Relaxed point defects in Ca2GaSbO6 (P21/c)

Each is one defect in a periodic cell, named by the atoms that it adds and removes. Nearby atoms may have rearranged, and its site needn't be the most stable one. Unless it was free, the lattice is the bulk crystal's, which may come from another functional.

Sb in place of one Ga atom (Ca40Ga19O120Sb21, charge +2), relaxed in r2SCAN:
200
Lattice="-10.7822 5.5106 7.6869 -10.8295 5.5106 -7.6878 -5.3793 -11.0213 7.6871" pbc="T T T"
O -12.407 1.136 -4.185
O -11.917 3.925 -4.227
Ga -13.519 2.75 -3.834
Ga -8.119 2.75 -3.844
O -9.726 1.618 -3.513
O -14.62 4.384 -3.519
O -9.223 4.394 -3.526
O -15.108 7.113 -3.507
O -11.277 -0.139 -1.921
Ca -13.574 0.265 -1.927
Ca -8.164 0.259 -1.925
O -13.041 2.625 -1.925
O -7.657 2.622 -1.928
Ca -16.154 3.01 -1.909
Ca -10.743 3.009 -1.903
O -16.673 5.377 -1.917
O -11.288 5.369 -1.918
Ca -13.588 5.766 -1.908
O -15.138 -3.898 -0.396
O -14.619 -1.172 -0.362
O -9.201 -1.143 -0.351
O -9.208 4.368 -0.356
O -20.024 9.91 -0.394
O -15.089 1.607 -0.34
O -9.692 1.618 -0.338
O -4.267 1.612 -0.343
O -14.612 4.356 -0.344
O -15.103 7.127 -0.337
Sb -8.104 -2.756 -0.001
Sb -13.476 -2.742 -0.004
Ga -16.212 0.007 -0.002
Ga -10.797 -0.001 -0.004
Ga -5.412 -0.003 0.002
Sb 0 0 0
Sb -13.502 2.751 0
Sb -8.104 2.76 -0.003
Ga -16.208 5.501 0.003
Ga -10.806 5.51 -0.001
Sb -18.901 8.236 0.008
O -12.438 -4.385 0.326
O -17.306 -1.643 0.339
O -11.899 -1.621 0.344
O -6.503 -1.623 0.328
O -17.807 1.139 0.346
O -12.4 1.14 0.345
O -6.994 1.153 0.342
O -17.317 3.887 0.343
O -11.914 3.891 0.346
O -17.81 6.642 0.358
O -10.357 -5.383 1.924
O -15.67 -5.332 1.892
Ca -10.841 -3.012 1.925
Ca -5.472 -3.017 1.919
O -19.353 -2.639 1.909
O -13.962 -2.63 1.902
O -8.552 -2.614 1.921
O -3.154 -2.609 1.92
Ca -8.032 -0.255 1.924
Ca -18.848 -0.244 1.936
Ca -13.437 -0.247 1.934
O -15.747 0.108 1.924
O -10.336 0.128 1.917
O -4.969 0.14 1.923
Ca -16.264 2.493 1.913
Ca -10.857 2.485 1.905
Ca -5.462 2.501 1.921
O -19.37 2.882 1.919
O -13.961 2.881 1.922
O -8.561 2.904 1.92
Ca -18.844 5.228 1.931
Ca -13.448 5.245 1.921
O -21.144 5.627 1.922
O -15.738 5.65 1.918
Ca -16.248 8.008 1.913
O -19.397 8.435 1.905
Ca -13.345 -5.788 1.977
Ca -16.248 -2.906 2.009
Ca -2.721 -0.257 2.003
Ca -21.675 7.94 1.962
O -11.896 -7.122 3.497
O -17.758 -4.36 3.469
O -12.373 -4.365 3.519
O -6.985 -4.375 3.499
O -17.326 -1.587 3.524
O -11.906 -1.609 3.489
O -6.495 -1.61 3.502
O -17.783 1.148 3.5
O -12.374 1.146 3.517
O -6.983 1.143 3.515
O -22.705 3.894 3.495
O -17.306 3.901 3.495
O -11.887 3.892 3.516
O -17.797 6.652 3.492
Sb -5.39 -5.499 3.836
Ga -13.484 -2.753 3.846
Ga -8.089 -2.754 3.844
Sb -21.589 0 3.834
Sb -10.79 -0.013 3.833
Ga -18.901 2.754 3.842
Ga -13.507 2.753 3.84
Ga -8.089 2.753 3.834
Sb -21.6 5.499 3.849
Sb -16.209 5.511 3.829
Sb -10.789 5.505 3.817
Sb -16.202 -5.506 3.868
Sb -10.782 -5.511 3.856
Ga -18.902 -2.753 3.852
Sb -16.201 0.013 3.853
Sb -5.402 0 3.852
O -9.194 -6.652 4.194
O -15.103 -3.893 4.169
O -9.685 -3.901 4.19
O -4.285 -3.894 4.19
O -20.008 -1.143 4.171
O -14.617 -1.146 4.168
O -9.208 -1.148 4.186
O -20.496 1.609 4.183
O -15.085 1.608 4.196
O -9.665 1.587 4.162
O -20.006 4.375 4.186
O -14.618 4.365 4.166
O -9.232 4.36 4.216
O -15.094 7.121 4.188
Ca -5.315 -7.94 5.723
Ca -8.143 0.244 5.749
Ca -24.27 0.258 5.683
Ca -10.743 2.905 5.677
Ca -13.646 5.787 5.709
O -7.593 -8.436 5.781
Ca -10.742 -8.008 5.773
O -11.252 -5.651 5.767
O -5.847 -5.628 5.764
Ca -13.543 -5.245 5.765
Ca -8.146 -5.228 5.754
O -18.43 -2.904 5.766
O -13.03 -2.882 5.764
O -7.621 -2.883 5.767
Ca -21.528 -2.502 5.765
Ca -16.133 -2.485 5.781
Ca -10.727 -2.493 5.773
O -22.022 -0.14 5.762
O -16.655 -0.129 5.769
O -11.244 -0.108 5.762
Ca -13.553 0.247 5.751
Ca -18.958 0.255 5.761
O -23.836 2.609 5.766
O -18.439 2.613 5.765
O -13.029 2.63 5.784
O -7.638 2.638 5.776
Ca -21.518 3.016 5.766
Ca -16.149 3.012 5.76
O -11.32 5.331 5.793
O -16.633 5.382 5.761
O -9.181 -6.643 7.328
O -15.077 -3.891 7.339
O -9.674 -3.887 7.343
O -19.996 -1.153 7.344
O -14.591 -1.14 7.341
O -9.183 -1.139 7.339
O -15.091 1.621 7.342
O -9.684 1.642 7.347
O -20.488 1.622 7.358
O -14.552 4.385 7.36
Sb -8.089 -8.236 7.678
Ga -10.783 -5.502 7.682
Sb -18.887 -2.76 7.689
Sb -13.488 -2.751 7.685
Sb -8.08 -2.756 7.687
Ga -21.579 0.002 7.683
Ga -16.194 0 7.689
Ga -10.779 -0.008 7.687
Sb -13.514 2.741 7.69
O -11.888 -7.128 8.022
O -17.783 -4.369 8.041
O -12.379 -4.357 8.03
O -22.724 -1.612 8.028
O -17.299 -1.619 8.023
O -11.901 -1.607 8.026
O -17.79 1.143 8.037
O -12.372 1.171 8.047
O -6.966 -9.91 8.079
O -11.851 3.896 8.079
Ca -13.402 -5.766 9.594
O -15.703 -5.37 9.603
O -10.318 -5.377 9.603
Ca -16.247 -3.009 9.588
Ca -10.837 -3.01 9.594
O -19.334 -2.623 9.614
O -13.949 -2.625 9.61
Ca -18.827 -0.259 9.611
Ca -13.416 -0.265 9.613
O -15.713 0.138 9.607
O -11.883 -7.113 11.192
O -17.767 -4.394 11.212
O -12.37 -4.384 11.205
O -17.265 -1.618 11.198
Ga -18.871 -2.75 11.53
Ga -13.472 -2.75 11.52
O -15.074 -3.925 11.913
O -14.583 -1.137 11.871

Ga in place of one Sb atom (Ca40Ga21O120Sb19, charge -2), relaxed in r2SCAN:
200
Lattice="-10.7822 5.5106 7.6869 -10.8295 5.5106 -7.6878 -5.3793 -11.0213 7.6871" pbc="T T T"
Ga -10.825 5.507 -7.661
O -12.423 1.109 -4.172
O -11.962 3.894 -4.125
Ga -13.486 2.77 -3.841
Ga -8.118 2.79 -3.829
Ga -10.818 5.511 -3.843
O -9.21 4.338 -3.551
O -9.711 1.596 -3.49
O -14.653 4.364 -3.483
O -15.153 7.135 -3.497
Ca -10.74 3.135 -2.017
Ca -13.445 5.753 -2.01
O -11.281 -0.163 -1.925
Ca -13.568 0.274 -1.932
Ca -8.18 0.273 -1.935
O -13.038 2.609 -1.902
O -7.62 2.592 -1.911
Ca -16.133 3.028 -1.919
O -16.703 5.366 -1.928
O -11.189 5.438 -1.893
O -15.09 -3.899 -0.37
O -14.603 -1.138 -0.368
O -9.203 -1.14 -0.351
O -9.711 1.638 -0.362
O -4.306 1.63 -0.351
O -14.594 4.379 -0.366
O -20.013 9.858 -0.378
O -15.103 1.626 -0.336
O -9.171 4.379 -0.328
O -15.113 7.139 -0.325
Sb -13.513 -2.759 -0.004
Sb -8.108 -2.759 0.002
Ga -16.203 -0.012 0.011
Ga -10.811 0.013 -0.012
Ga -5.388 0 0.01
Sb -18.906 2.759 -0.002
Sb -13.501 2.759 0.004
Sb -8.103 2.754 -0.005
Ga -16.195 5.512 -0.018
Sb -18.901 8.268 -0.01
O -11.911 -1.625 0.335
O -6.516 -1.622 0.348
O -17.812 1.14 0.35
O -17.31 3.889 0.342
O -17.804 6.647 0.335
O -12.421 -4.379 0.366
O -17.303 -1.637 0.361
O -12.411 1.138 0.367
O -7.005 1.136 0.363
O -11.924 3.899 0.369
O -15.825 -5.438 1.892
O -10.311 -5.365 1.927
Ca -10.881 -3.027 1.918
Ca -5.45 -3.017 1.916
O -13.976 -2.608 1.901
O -8.578 -2.621 1.922
O -3.168 -2.629 1.915
Ca -18.834 -0.273 1.935
Ca -13.447 -0.274 1.931
Ca -8.042 -0.269 1.924
O -10.333 0.14 1.919
O -4.892 0.128 1.925
O -15.733 0.164 1.924
Ca -16.266 2.497 1.917
Ca -10.861 2.497 1.909
Ca -5.46 2.478 1.918
O -19.369 2.902 1.918
O -13.977 2.9 1.925
O -8.565 2.883 1.921
Ca -18.844 5.269 1.925
Ca -13.437 5.252 1.924
O -15.738 5.643 1.924
O -21.138 5.674 1.921
Ca -16.28 7.999 1.907
O -19.341 8.381 1.903
Ca -13.569 -5.752 2.01
Ca -16.274 -3.135 2.016
Ca -2.509 -0.272 2.016
Ca -21.648 8.113 1.993
O -11.861 -7.134 3.496
O -12.361 -4.363 3.482
O -6.979 -4.375 3.503
O -17.304 -1.595 3.489
O -11.903 -1.61 3.492
O -6.503 -1.61 3.479
O -17.791 1.142 3.503
O -12.392 1.138 3.495
O -6.992 1.124 3.488
O -22.689 3.89 3.488
O -17.299 3.902 3.497
O -11.897 3.898 3.498
O -17.788 6.651 3.503
O -17.804 -4.337 3.551
Sb -10.797 -5.509 3.845
Sb -5.384 -5.511 3.847
Ga -18.897 -2.79 3.828
Ga -13.528 -2.769 3.84
Ga -8.093 -2.755 3.843
Sb -21.6 -0.004 3.838
Sb -16.197 -0.001 3.845
Sb -10.801 0.001 3.84
Sb -5.388 -0.001 3.842
Ga -18.898 2.756 3.843
Ga -13.502 2.756 3.847
Ga -8.091 2.751 3.84
Sb -21.6 5.513 3.84
Sb -16.196 5.516 3.848
Sb -10.794 5.511 3.843
O -15.052 -3.893 4.124
O -9.193 -6.634 4.199
O -9.682 -3.9 4.208
O -4.282 -3.9 4.195
O -20.009 -1.14 4.183
O -14.592 -1.108 4.172
O -9.206 -1.135 4.184
O -20.498 1.61 4.189
O -15.108 1.622 4.198
O -9.699 1.614 4.193
O -20.005 4.37 4.183
O -14.602 4.382 4.191
O -9.2 4.374 4.182
O -15.092 7.124 4.202
Ca -13.676 -5.238 5.671
Ca -16.147 -2.599 5.694
O -7.62 -8.393 5.766
Ca -10.725 -7.988 5.769
Ca -5.324 -8.006 5.778
O -11.292 -5.638 5.762
O -5.851 -5.65 5.768
Ca -8.143 -5.241 5.763
O -18.454 -2.87 5.783
O -13.016 -2.881 5.772
O -7.607 -2.889 5.765
Ca -21.516 -2.487 5.779
Ca -10.735 -2.493 5.771
O -16.659 -0.162 5.765
O -22.059 -0.131 5.762
O -11.255 -0.137 5.762
Ca -18.953 0.243 5.761
Ca -24.359 0.26 5.762
Ca -13.554 0.256 5.765
Ca -8.156 0.266 5.757
O -23.819 2.612 5.761
O -18.427 2.609 5.768
O -13.029 2.607 5.761
O -7.604 2.613 5.754
Ca -21.53 3.015 5.769
Ca -16.131 3.024 5.777
Ca -10.733 3.023 5.784
O -16.666 5.371 5.768
O -11.251 5.378 5.766
Ca -13.546 5.778 5.779
O -9.18 -6.647 7.324
O -9.67 -3.888 7.339
O -14.577 -1.136 7.347
O -9.181 -1.142 7.336
O -20.486 1.622 7.344
O -15.085 1.612 7.34
O -9.657 1.609 7.318
O -14.605 4.348 7.307
O -15.07 -3.867 7.372
O -19.993 -1.136 7.351
Sb -8.082 -8.264 7.693
Ga -16.189 -5.506 7.661
Ga -10.796 -5.51 7.677
Sb -18.895 -2.757 7.696
Sb -13.476 -2.751 7.686
Ga -21.602 -0.001 7.704
Ga -16.186 -0.021 7.679
Ga -10.781 0.022 7.695
Sb -13.491 2.751 7.688
O -7.013 -9.889 8.015
O -11.879 -7.14 8.038
O -22.683 -1.628 8.011
O -11.883 -1.611 8.033
O -17.787 1.143 8.038
O -12.391 1.136 8.026
O -11.897 3.867 8.002
O -17.783 -4.347 8.064
O -12.362 -4.347 8.066
O -17.31 -1.609 8.055
O -8.565 -8.102 9.599
Ca -13.421 -5.777 9.595
O -15.716 -5.377 9.608
O -10.301 -5.37 9.606
Ca -16.234 -3.022 9.59
Ca -10.836 -3.023 9.597
O -19.363 -2.612 9.62
O -13.938 -2.606 9.613
Ca -18.812 -0.265 9.617
Ca -13.413 -0.255 9.608
O -15.712 0.138 9.611
O -11.875 -7.123 11.171
O -17.767 -4.373 11.192
O -12.365 -4.382 11.183
O -17.268 -1.613 11.181
Ga -18.876 -2.75 11.534
Ga -13.465 -2.755 11.527
O -15.07 -3.897 11.876
O -14.575 -1.137 11.879
